Relaxed crystal structures

BaBeSe2 (I-42d), relaxed in HSE06:
{"group": "I-42d", "cell": {"a": 7.09, "c": 7.952}, "sites": [["Be", "4a", 0, 0, 0], ["Ba", "4b", 0, 0, 0.5], ["Se", "8d", 0.1415, 0.25, 0.125]]}

BaBeSe2 (C2/c), relaxed in PBE:
{"group": "C2/c", "cell": {"a": 7.083, "b": 11.703, "c": 5.39, "beta": 111.81}, "sites": [["Ba", "4e", 0, 0.3614, 0.25], ["Be", "4e", 0, 0.9953, 0.25], ["Se", "8f", 0.1971, 0.1086, 0.1103]]}

CaMgSe2 (P3m1), relaxed in HSE06:
{"group": "P3m1", "cell": {"a": 4.223, "c": 7.001}, "sites": [["Ca", "1a", 0, 0, 0], ["Mg", "1b", "1/3", "2/3", 0.5491], ["Se", "1b", "1/3", "2/3", 0.1974], ["Se", "1c", "2/3", "1/3", 0.707]]}

SrCaSe2 (I41/amd), relaxed in HSE06:
{"group": "I4_1/amd", "origin": 1, "cell": {"a": 6.124, "c": 12.188}, "sites": [["Ca", "4a", 0, 0, 0], ["Sr", "4b", 0, 0, 0.5], ["Se", "8e", 0, 0, 0.2433]]}
